Relaxed structures: Pt3Si on amorphous HfSiO4

The learned potential PET-MAD made the oxide and the electrode by melting and quenching. DFT then relaxed the atoms toward forces of 0.1 eV/Å.

A periodic stack of oxide and electrode (Hf19O76Pt62Si39), relaxed in r2SCAN:
196
Lattice="10.5 0 0 0 10.5 0 0 0 27.6722" pbc="T T T"
Hf 8.337 5.651 0.146
O 1.741 9.086 0.12
O 3.83 0.391 0.159
O 10.152 2.278 0.389
O 4.509 7.845 0.439
Si 5.726 3.373 1.105
O 6.885 4.524 1.1
O 9.55 9.894 1.061
O 4.233 4.106 1.161
Hf 0.843 6.137 1.423
O 2.93 6.08 1.698
Si 1.761 9.22 1.738
O 9.646 5.115 1.792
Hf 10 1.177 1.917
O 7.819 7.014 1.877
O 1.565 4.026 2.149
Si 4.662 8.306 2.06
Hf 7.848 9.046 2.088
O 0.711 8.051 2.231
O 5.915 9.315 2.212
Si 3.101 4.555 2.283
O 3.231 9.006 2.348
O 1.267 0.158 2.374
O 5.984 2.549 2.458
O 8.098 0.928 2.689
O 4.956 7.025 2.988
Hf 7.677 5.496 3.31
Si 7.243 2.141 3.418
O 8.243 3.467 3.504
O 1.018 6.031 3.532
O 0.171 2.081 3.633
Hf 0.078 4.212 3.727
O 3.709 4.251 3.725
O 8.915 8.669 3.726
Hf 10.455 7.624 4.307
Hf 1.589 0.789 4.431
O 9.278 5.794 4.429
O 1.426 9.161 4.609
O 3.423 1.233 4.675
O 6.567 1.735 4.815
O 6.497 5.775 4.781
Hf 4.859 6.868 5.001
O 4.378 8.823 4.958
O 1.475 3.855 5.144
Si 3.028 4.342 5.248
O 3.249 5.899 5.606
Hf 4.931 1.692 5.923
O 3.928 3.397 6.191
O 0.993 0.35 6.305
Si 1.291 9.249 6.288
O 0.115 8.11 6.39
Si 4.253 9.08 6.553
O 4.781 0.031 6.989
O 5.147 7.751 6.966
O 2.681 8.884 7.025
Pt 1.382 3.461 8.139
Pt 6.54 2.404 8.294
Pt 9.817 7.257 8.398
Si 5.509 4.438 8.636
Si 0.908 5.622 8.572
Pt 5.755 6.863 8.794
Pt 7.909 4.666 8.867
Pt 3.326 5.386 8.914
Pt 9.063 1.185 9.226
Si 9.901 3.311 9.379
Pt 1.405 1.158 9.533
Pt 3.835 2.716 9.502
Pt 7.72 9.121 9.459
Si 7.985 6.823 9.865
Pt 10.489 9.428 10.075
Si 3.909 7.43 10.211
Pt 1.566 7.108 10.262
Pt 6.593 1.001 10.469
Si 4.225 0.711 10.633
Pt 9.904 5.422 10.573
Pt 2.622 9.539 10.607
Pt 1.422 3.522 10.941
Pt 6.07 3.683 10.973
Pt 5.346 9.069 11.027
Pt 6.187 6.437 11.413
Si 8.511 10.225 11.396
Pt 3.441 5.601 11.717
Pt 10.254 1.256 11.81
Pt 9.034 7.819 11.824
Si 3.797 3.153 11.901
Pt 2.388 1.263 12.353
Si 7.538 4.596 12.526
Pt 9.762 3.747 12.735
Pt 1.134 8.308 12.685
Pt 5.09 1.315 12.856
Pt 7.739 1.646 12.921
Pt 7.051 9.189 13.101
Pt 3.646 9.414 13.322
Pt 2.09 3.951 13.529
Pt 5.116 4.173 13.632
Pt 10.268 6.219 13.647
Si 2.373 6.477 13.633
Pt 7.526 6.569 13.816
Pt 4.74 6.963 13.758
Pt 9.612 10.099 13.841
Si 1.509 10.046 14.335
Pt 0.6 1.827 14.459
Pt 7.675 3.872 14.764
Si 7.48 0.296 14.851
Si 10.19 4.036 15.087
Pt 3.214 0.993 15.151
Pt 5.542 9.198 15.434
Pt 0.426 8.341 15.572
Pt 5.817 1.764 15.669
Pt 1.591 5.578 15.681
Pt 3.123 7.921 15.711
Pt 3.391 3.552 15.821
Pt 8.22 8.701 15.827
Si 5.605 4.325 16.022
Pt 8.757 1.786 16.116
Pt 9.025 5.904 16.104
Pt 6.151 6.583 16.19
Si 3.902 10.059 16.9
Pt 0.803 3.158 17.053
Si 6.487 8.903 17.684
Si 10.013 9.064 17.69
Pt 2.814 1.378 17.93
Si 7.091 2.237 17.874
Pt 7.306 4.658 17.918
Pt 0.571 6.78 17.93
Si 3.026 6.974 17.852
Pt 1.978 9.179 17.988
Pt 4.903 3.254 18.131
Pt 2.632 4.702 18.243
Si 9.726 4.897 18.165
Pt 8.114 0.094 18.287
Pt 0.283 0.692 18.32
Pt 8.293 7.553 18.33
Pt 5.37 0.616 18.444
Pt 5.054 6.058 18.562
Pt 9.21 2.746 18.725
Pt 4.572 8.621 18.916
O 10.16 9.124 20.64
Hf 3.708 4.498 20.746
O 5.275 5.665 20.806
O 8.136 7.153 20.839
O 2.076 0.975 21.215
Hf 0.224 0.388 21.38
Si 9.486 7.885 21.422
O 4.016 2.73 21.501
O 9.442 1.875 21.624
O 7.824 4.066 21.74
O 2.236 5.249 21.74
O 0.114 6.756 21.665
Hf 6.925 5.772 21.999
Si 3.296 1.436 22.173
O 10.413 4.184 22.336
Si 9.092 3.27 22.357
Si 0.808 5.523 22.43
O 4.337 0.217 22.452
O 9.107 8.655 22.832
O 6.486 8.579 23.198
O 0.545 10.43 23.28
O 5.549 5.441 23.445
O 2.713 1.821 23.643
O 8.018 6.453 23.582
O 6.962 0.952 23.747
Si 7.919 8.037 23.703
O 8.688 2.964 23.941
Hf 5.521 10.181 23.886
O 0.968 5.895 24.003
O 3.463 4.157 24.338
Si 7.332 2.262 24.62
Si 5.035 4.529 24.643
O 6.03 3.221 24.708
Si 2.575 2.89 24.838
Si 0.87 10.016 24.775
O 1.018 3.1 25.156
O 0.328 8.493 25.246
O 2.432 9.972 25.156
O 8.079 8.584 25.286
O 4.875 0.579 25.592
O 5.446 8.689 25.738
Hf 0.992 6.631 25.755
O 10.404 0.308 25.886
O 7.988 1.899 26.042
O 2.883 7.313 26.002
Hf 9.839 2.685 26.152
O 4.929 5.152 26.151
O 3.249 2.483 26.274
Si 6.836 8.211 26.387
O 9.303 4.559 26.527
Hf 3.568 9.316 26.63
O 7.042 6.676 26.739
Si 4.416 1.522 26.832
Hf 9.6 9.158 26.868
O 1.713 5.486 27.278
Hf 3.72 6.066 27.362
O 10.026 7.126 27.393
O 5.607 2.39 27.517
O 7.574 9.079 27.566

A periodic stack of oxide and electrode (Hf19O76Pt62Si39), relaxed in r2SCAN:
196
Lattice="10.5 0 0 0 10.5 0 0 0 26.7756" pbc="T T T"
Si 6.719 3.857 0.032
O 3.188 5.815 -0.002
O 2.953 8.472 0.063
Si 2.623 10.062 0.219
O 7.403 7.978 0.338
O 10.486 6.216 0.631
O 6.528 0.078 0.885
Si 3.562 7.152 0.851
Si 10.015 10.487 0.861
O 1.216 0.036 1.039
O 5.168 7.026 1.027
O 3.787 0.231 1.098
O 3.277 3.631 1.436
O 7.223 3.39 1.475
O 9.454 9.16 1.52
O 9.645 1.295 1.76
Si 5.215 0.262 1.866
O 0.291 3.517 2.023
Hf 7.563 8.921 2.102
O 2.896 7.211 2.295
Hf 0.247 5.484 2.439
O 5.22 1.587 2.738
Hf 8.702 3.099 2.731
Hf 0.982 1.635 2.773
O 5.356 9.462 2.9
Si 3.191 3.847 3.024
O 2.088 4.977 3.344
O 9.072 4.956 3.292
O 7.422 7.383 3.329
O 2.717 2.394 3.615
O 7.987 10.253 3.575
O 1.132 0.042 3.887
O 4.53 4.126 3.903
O 0.636 7.029 3.997
O 7.475 2.339 4.147
O 10.182 2.278 4.195
Hf 2.827 6.789 4.235
Hf 4.763 1.998 4.62
O 4.821 6.917 4.569
Si 7.613 0.803 4.703
Si 7.328 7.208 4.913
Hf 4.94 9.185 4.904
O 2.957 8.625 5.002
O 6.094 0.495 5.239
O 3.667 0.466 5.35
O 8.859 7.252 5.516
Si 10.48 7.299 5.454
O 7.052 5.682 5.565
Hf 1.766 10.229 5.647
O 6.577 8.398 5.689
Si 9.916 1.964 5.786
Hf 4.982 5.209 5.83
O 8.718 0.857 5.912
O 3.017 5.53 5.887
O 0.51 8.661 6.123
O 5.213 3.227 6.162
O 0.176 5.943 6.332
O 0.778 1.365 6.414
O 9.418 3.382 6.407
Hf 8.863 5.25 6.675
Pt 2.789 5.612 8.041
Pt 5.112 2.935 8.226
Pt 0.853 3.411 8.243
Pt 3.955 8.158 8.161
Pt 1.255 8.304 8.354
Pt 5.456 5.928 8.628
Pt 4.766 0.21 8.812
Pt 8.438 10.068 8.799
Pt 8.04 6.34 8.982
Pt 6.392 8.505 9.04
Si 3.01 3.389 9.092
Pt 0.199 5.911 9.363
Si 9.545 8.112 9.389
Pt 8.62 3.841 9.472
Si 2.804 9.76 9.628
Pt 0.49 10.472 9.72
Si 10.176 2.101 9.776
Si 6.354 4.119 9.9
Si 2.357 7.032 9.932
Pt 2.659 1.535 10.487
Pt 3.499 5.101 10.636
Pt 5.329 2.048 10.689
Si 6.276 10.226 10.692
Pt 8.048 1.401 10.787
Pt 0.979 3.793 11
Pt 4.124 8.174 11.06
Pt 6.507 6.791 11.282
Pt 9.238 9.354 11.42
Pt 9.391 6.601 11.702
Pt 2.075 9.668 12.021
Pt 10.496 1.391 12.067
Pt 5.688 4.378 12.212
Pt 8.841 3.9 12.268
Pt 1.828 6.844 12.291
Pt 4.686 0.172 12.65
Pt 6.89 9.027 12.714
Si 0.359 4.986 12.918
Pt 6.952 2 13.048
Si 0.15 8.426 13.015
Pt 2.85 4.287 13.135
Si 7.518 5.731 13.138
Pt 2.417 1.586 13.265
Si 4.578 2.544 13.354
Pt 4.512 6.781 13.377
Pt 8.793 0.077 13.974
Pt 8.793 7.479 14.239
Si 5.112 8.9 14.251
Pt 0.963 10.146 14.568
Pt 0.079 2.194 14.783
Pt 8.664 4.348 14.949
Si 2.999 5.801 14.921
Si 8.223 2.041 15.127
Pt 1.133 7.434 15.094
Pt 0.872 4.7 15.171
Pt 6.328 5.813 15.223
Pt 6.344 0.348 15.344
Pt 5.838 3.083 15.335
Pt 3.532 10.441 15.258
Pt 3.033 2.823 15.678
Pt 3.818 7.809 15.912
Pt 6.515 8.323 16.233
Pt 9.492 9.072 16.262
Pt 4.188 5.051 16.745
Si 4.667 1.389 16.797
Si 1.093 10.305 16.901
Pt 8.469 6.694 17.047
Si 7.283 4.624 17.139
Si 0.331 6.417 17.129
Si 7.733 10.204 17.228
Pt 9.655 4.308 17.449
Pt 8.216 2.066 17.548
Pt 0.643 2.118 17.571
Pt 1.794 4.641 17.971
Pt 3.29 9.965 17.978
Pt 5.788 3.064 18.189
Si 5.104 8.386 18.156
Pt 3.152 2.265 18.342
Pt 0.948 8.363 18.259
Pt 3.176 7.006 18.421
Pt 5.909 0.268 18.546
Pt 5.938 6.171 18.503
Pt 9.746 10.476 18.525
O 9.433 4.266 19.884
O 9.261 6.995 20.136
O 10.119 1.034 20.404
O 2.306 2.199 20.385
Hf 0.333 2.926 20.411
O 7.062 5.398 20.585
Si 8.678 5.502 20.587
O 7.683 0.557 21.321
O 3.938 4.072 21.332
O 6.124 2.667 21.642
Si 2.896 2.953 21.717
Si 9.825 7.242 21.677
Si 9.176 1.002 21.75
Hf 5.772 4.615 21.95
O 0.893 7.517 21.851
O 9.31 2.622 22.112
O 1.414 3.685 22.126
O 9.36 5.685 22.101
Si 6.497 1.235 22.231
O 5.257 0.238 22.401
O 8.933 8.312 22.464
O 9.802 0.154 22.929
O 3.187 2.042 23.031
O 6.5 7.753 22.991
O 4.639 5.942 23.051
O 1.937 9.91 23.192
O 7.089 4.475 23.447
Hf 1.911 7.869 23.5
Hf 3.788 0.195 23.726
O 7.304 1.534 23.674
Si 7.898 8.175 23.713
O 3.936 8.397 23.696
Si 5.157 7.277 23.756
Hf 8.472 3.321 23.983
Hf 1.262 3.86 24.225
O 1.414 6.018 24.327
Hf 0.449 0.14 24.493
O 0.304 2.151 24.454
O 7.607 9.514 24.557
O 8.519 7.063 24.705
O 9.907 4.552 24.829
O 0.534 8.408 24.86
O 5.136 0.465 25.186
O 5.545 7.116 25.309
O 2.392 0.2 25.534
Hf 6.995 0.561 25.548
Hf 10.236 6.532 25.484
O 2.624 3.598 25.609
O 7.496 2.79 25.797
O 9.592 0.203 26.096
O 5.125 3.817 26.47
O 7.111 5.419 26.622
Si 3.576 4.229 26.731
Si 6.362 6.869 26.676

A periodic stack of oxide and electrode (Hf19O76Pt62Si39), relaxed in r2SCAN:
196
Lattice="10.5 0 0 0 10.5 0 0 0 26.8903" pbc="T T T"
O 5.531 6.446 0.001
O 8.781 8.202 0.113
O 3.776 10.236 0.098
O 9.049 0.632 0.386
O 6.065 8.982 0.381
O 3.839 4.52 0.71
O 1.553 8.591 0.759
Si 5.248 10.332 0.769
Hf 2.109 0.206 1.155
Si 5.596 7.592 1.171
O 8.974 5.966 1.252
O 1.815 6.172 1.334
O 0.259 3.643 1.388
O 2.743 2.018 1.5
O 5.713 3.188 1.768
Hf 2.101 3.924 1.767
O 4.122 7.786 1.76
Si 9.263 0.718 2.005
O 6.761 7.351 2.226
O 5.298 0.129 2.332
O 0.391 0.485 2.417
Hf 9.078 4.126 2.428
Hf 8.602 7.912 2.48
O 8.53 9.865 2.514
O 8.788 2.126 2.579
Hf 2.288 7.628 2.694
O 2.63 9.705 3.006
Si 5.798 3.995 3.18
O 4.934 5.403 3.217
O 0.289 7.891 3.271
O 7.331 4.41 3.359
O 2.105 3.979 3.71
O 9.928 5.074 3.886
Hf 4.716 9.941 4.104
Hf 1.323 0.296 4.344
O 5.19 2.978 4.283
O 2.98 6.712 4.278
Si 4.601 6.489 4.414
O 5.092 8.058 4.377
O 8.594 7.941 4.457
Si 10.163 8.081 4.819
O 0.836 2.05 4.926
O 3.238 0.595 5.005
Si 1.652 3.442 5.177
O 0.272 9.485 5.349
O 5.75 0.344 5.502
Si 9.993 5.344 5.487
O 5.298 5.848 5.725
O 0.053 6.854 5.785
Hf 4.572 2.06 5.866
O 0.66 4.382 6.045
O 2.956 3.208 6.101
O 8.548 5.111 6.149
O 6.108 3.159 6.846
Hf 6.729 5.139 6.835
Pt 6.362 0.079 7.62
Si 6.354 2.386 8.335
Pt 5.022 8.116 8.296
Pt 8.805 9.333 8.416
Pt 2.539 3.573 8.632
Pt 3.999 1.13 8.651
Pt 2.747 9.37 8.745
Pt 7.623 6.896 8.827
Pt 1.143 1.118 8.907
Pt 8.424 1.429 8.893
Pt 10.336 7.062 8.915
Pt 5.225 5.672 9.058
Pt 2.845 6.732 9.2
Si 0.486 9.355 9.288
Pt 7.623 4.137 9.386
Pt 10.222 3.426 9.497
Si 1.161 5.227 9.454
Si 6.713 9.057 9.459
Pt 4.969 3.311 10.03
Pt 6.246 0.733 10.412
Si 2.738 2.175 10.436
Pt 9.258 5.802 11.023
Pt 9.969 1.158 11.124
Pt 4.241 9.461 11.12
Pt 1.706 8.643 11.189
Pt 9.466 8.891 11.232
Pt 6.603 5.848 11.442
Pt 3.953 5.609 11.589
Si 9.225 3.378 11.743
Pt 1.303 5.997 11.681
Pt 6.846 8.706 11.762
Pt 6.836 3.194 11.987
Pt 1.182 3.252 11.994
Pt 2.172 0.603 12.133
Pt 3.971 2.773 12.474
Si 4.697 7.638 12.486
Si 5.231 0.748 12.609
Pt 7.588 0.655 12.782
Si 8.593 7.187 12.791
Si 10.494 10.345 13.008
Si 2.475 4.776 13.37
Pt 8.549 4.778 13.543
Pt 0.307 8.021 13.482
Pt 9.814 2.117 13.855
Pt 6.472 6.92 13.893
Pt 2.804 7.134 13.91
Pt 4.108 9.606 13.978
Si 6.511 3.31 14.284
Pt 4.715 4.914 14.302
Pt 2.033 2.838 14.657
Pt 0.518 5.202 14.685
Pt 1.548 0.166 14.827
Pt 4.705 1.745 14.893
Pt 6.716 9.428 14.863
Pt 9.357 9.877 15.069
Pt 8.899 7.083 15.184
Pt 7.459 1.478 15.386
Pt 4.716 7.577 15.842
Si 2.632 8.866 15.831
Pt 7.165 4.954 15.909
Pt 0.877 7.308 16.23
Pt 9.489 3.38 16.313
Si 4.821 5.284 16.638
Si 1.27 4.237 16.727
Si 9.501 0.878 16.922
Pt 1.11 1.838 17.036
Pt 3.464 3.346 16.996
Si 6.579 8.591 17.025
Pt 3.422 0.643 17.08
Si 5.584 1.687 17.169
Pt 2.764 5.997 17.578
Pt 0.739 9.646 17.615
Pt 7.962 6.812 17.812
Pt 3.231 8.697 18.034
Si 8.236 4.312 18.111
Pt 7.7 1.78 18.195
Pt 5.928 3.901 18.213
Pt 10.315 5.469 18.159
Pt 8.424 9.609 18.177
Si 10.041 7.802 18.271
Pt 5.304 6.803 18.378
Pt 5.645 10.132 18.41
O 1.888 2.201 20.19
O 4.535 3.191 20.266
O 4.028 0.558 20.403
O 2.916 8.571 20.419
Si 3.44 2.052 20.548
O 7.153 2.668 21.219
O 1.665 6.127 21.233
Si 2.85 7.223 21.266
O 4.353 6.586 21.377
O 9.685 1.783 21.683
Hf 3.43 9.914 21.936
Hf 1.021 1.951 21.963
Hf 5.512 3.212 22.011
O 3.383 2.086 22.304
O 7.781 10.063 22.263
O 1.441 10.481 22.417
Hf 7.991 1.494 22.557
O 6.288 5.172 22.624
Si 0.991 5.454 22.569
O 5.277 9.397 22.592
O 1.271 3.87 22.653
O 9.947 5.85 22.709
O 2.635 7.991 22.745
O 3.988 4.526 22.823
Si 4.841 5.92 22.778
O 7.299 7.523 23.037
Si 6.809 9.048 23.041
O 5.89 1.689 23.305
Hf 8.153 5.75 23.498
O 8.201 3.639 23.747
O 1.914 5.86 23.884
O 4.416 6.874 24.028
O 3.363 10.263 24.063
O 1.204 1.886 24.166
Hf 2.952 3.454 24.209
Si 2.781 7.221 24.27
Hf 1.288 10.186 24.457
O 6.721 9.565 24.644
Hf 5.078 0.451 24.66
O 8.183 1.301 24.697
O 9.909 9.671 24.726
O 1.875 8.321 25.081
O 4.065 2.113 25.236
Si 8.299 2.859 25.184
O 4.572 4.532 25.311
O 8.359 6.053 25.405
Si 0.768 2.398 25.722
O 9.792 3.002 25.796
O 1.837 3.587 25.913
Hf 8.402 9.928 25.898
O 2.975 6.582 26.029
O 7.14 3.361 26.171
O 0.238 6.6 26.205
O 1.115 0.886 26.323
Si 4.23 5.601 26.482
O 5.928 0.95 26.639
Si 9.185 6.639 26.668
Hf 5.301 3.007 26.798
Si 1.59 7.169 26.867

A periodic stack of oxide and electrode (Hf19O76Pt62Si39), relaxed in r2SCAN:
196
Lattice="10.5 0 0 0 10.5 0 0 0 27.2435" pbc="T T T"
O 9.086 2.921 0.043
O 3.717 9.347 0.043
Si 8.755 8.315 0.307
O 1.706 2.56 0.437
Hf 7.332 3.583 0.642
O 8.392 9.903 0.577
O 5.517 7.183 0.704
O 1.118 10.303 0.818
O 4.147 1.191 1.043
Hf 10.437 3.785 1.115
O 2.561 7.257 1.307
O 7.027 1.616 1.624
Si 7.496 0.038 1.746
O 8.535 7.493 1.659
Hf 1.999 1.174 1.862
O 5.546 3.816 1.912
O 8.625 4.531 1.907
Hf 4.608 8.452 1.87
O 6.056 9.842 2.077
O 0.508 5.655 2.308
O 0.26 2.253 2.528
Si 1.773 6.646 2.609
O 3.069 9.694 2.626
Hf 5.162 1.907 2.746
O 3.196 2.429 3.101
Hf 8.986 6.177 3.066
O 8.453 10.407 3.108
O 1.069 8.021 3.266
Hf 5.194 5.162 3.488
O 5 7.463 3.546
O 6.998 5.886 3.631
O 2.901 6 3.626
Si 1.996 9.294 3.784
O 1.332 0.311 3.9
Hf 10.034 1.552 4.307
O 5.816 3.263 4.338
O 8.544 7.913 4.291
O 4.682 0.795 4.386
O 8.247 2.272 4.522
Si 8.383 9.508 4.491
O 9.434 5.195 4.762
Hf 2.801 1.919 5.072
O 2.68 8.786 5.123
Hf 6.593 7.319 5.189
O 6.896 9.474 5.159
O 9.532 10.286 5.341
Si 6.975 2.753 5.413
O 5.07 5.764 5.41
O 0.79 2.521 5.48
Hf 3.424 6.958 5.533
O 3.107 3.612 5.857
Si 8.684 5.095 6.188
Hf 5.177 10.415 6.178
O 6.385 1.543 6.306
O 7.533 3.946 6.325
O 5.011 8.238 6.252
O 1.927 6.05 6.391
O 7.821 6.446 6.481
O 3.356 0.737 6.565
Hf 1.444 4.212 6.828
O 9.932 4.704 7.166
Pt 9.906 10.285 7.56
Pt 7.322 10.378 8.042
Pt 2.379 1.354 8.406
Pt 2.323 9.235 8.427
Pt 5.032 7.774 8.465
Si 0.202 8.409 8.797
Si 0.116 1.605 8.894
Pt 2.476 6.625 8.941
Pt 4.774 2.544 9.008
Pt 9.897 3.761 9.096
Pt 4.81 5.129 9.175
Si 6.775 6.34 9.22
Pt 8.283 8.145 9.17
Pt 4.848 10.368 9.189
Pt 2.325 3.99 9.324
Si 6.846 1.55 9.555
Pt 7.203 3.93 9.668
Pt 10.388 6.425 9.91
Si 3.587 8.351 10.243
Pt 10.077 10.228 10.249
Pt 7.264 10.047 10.807
Si 3.707 1.479 10.931
Pt 1.43 1.992 10.93
Pt 8.756 2.018 10.865
Si 1.77 5.716 11.066
Pt 8.093 6.102 11.115
Pt 5.781 7.681 11.142
Pt 2.071 9.883 11.336
Pt 4.887 3.503 11.481
Pt 10.302 4.2 11.758
Pt 9.611 8.264 11.92
Pt 4.664 10.04 12.019
Pt 2.992 7.466 12.384
Pt 7.552 3.938 12.453
Pt 6.729 1.308 12.8
Pt 2.789 4.589 12.751
Pt 10.277 0.34 12.965
Si 8.093 9.834 13.029
Pt 5.312 5.616 13.095
Si 1.056 8.832 13.156
Pt 0.658 6.414 13.284
Pt 7.441 7.538 13.359
Pt 3.931 1.78 13.456
Pt 1.264 2.472 13.541
Si 5.05 7.941 13.568
Si 9.304 4.896 13.824
Si 5.734 3.266 13.877
Pt 9.25 2.647 14.587
Pt 3.405 9.356 14.646
Pt 6.184 9.665 14.765
Pt 2.952 6.615 15.066
Pt 7.268 4.605 15.154
Pt 8.836 9.961 15.249
Pt 0.862 4.598 15.331
Pt 9.199 6.755 15.34
Pt 4.144 4.18 15.374
Pt 0.849 8.705 15.438
Pt 6.931 1.732 15.503
Si 2.538 2.383 15.484
Pt 5.733 6.835 15.617
Pt 0.559 0.989 15.89
Pt 4.362 1.021 16.077
Si 7.518 8.287 16.28
Si 1.083 6.603 16.673
Si 9.907 2.981 16.881
Si 3.664 9.428 16.971
Pt 1.77 3.181 17.533
Si 5.285 5.254 17.456
Pt 8.841 0.93 17.636
Pt 9.853 5.211 17.636
Pt 7.599 3.539 17.675
Si 6.507 1.403 17.833
Pt 2.969 5.563 17.835
Si 0.374 10.002 17.844
Pt 4.621 3.058 17.9
Pt 7.353 6.286 17.851
Pt 9.708 8.043 17.855
Pt 2.335 0.607 18.097
Pt 4.831 7.751 18.112
Pt 2.106 8.169 18.154
Pt 7.285 9.02 18.365
Pt 4.957 0.013 18.704
O 0.282 4.31 20.285
O 2.758 2.916 20.708
O 8.288 3.589 20.701
O 8.574 6.226 20.712
O 7.451 9.082 20.716
Si 9.339 4.797 20.924
O 5.246 0.173 21.221
Si 1.537 3.845 21.243
O 5.8 3.066 21.359
O 7.681 1.169 21.46
Si 6.812 10.312 21.557
Hf 4.275 1.94 21.651
Si 7.36 2.741 21.697
O 2.122 5.227 21.858
Hf 7.701 7.497 21.957
O 0.896 2.946 22.465
O 9.678 4.848 22.497
O 1.946 7.766 22.587
O 6.014 6.764 22.666
O 2.251 0.783 23.01
Si 2.096 6.242 23.098
O 7.029 9.61 23.058
O 7.69 3.097 23.249
O 3.396 2.993 23.363
O 9.017 7.217 23.398
O 5.383 1.459 23.53
Si 1.891 2.291 23.53
Hf 2.433 9.363 23.601
Si 9.703 5.792 23.784
O 3.579 6.095 23.815
Si 5.191 6.202 23.937
O 4.308 9.145 23.937
O 0.815 5.931 24.115
O 5.828 4.653 24.169
Hf 5.751 10.266 24.467
Si 7.372 3.991 24.551
O 8.623 5.003 24.794
O 1.389 2.546 25.035
Hf 4.705 2.875 24.962
O 5.569 6.959 25.306
O 1.712 9.066 25.301
O 3.978 1.093 25.664
O 6.727 2.989 25.713
O 3.419 3.854 26.067
Si 1.869 3.464 26.32
O 7.676 7.793 26.447
O 5.967 10.399 26.466
Si 6.43 6.779 26.688
O 0.857 4.632 26.758
O 6.905 5.265 26.918
Si 4.459 0.251 26.982
O 10.258 8.072 27.056
Hf 1.617 8.664 27.214
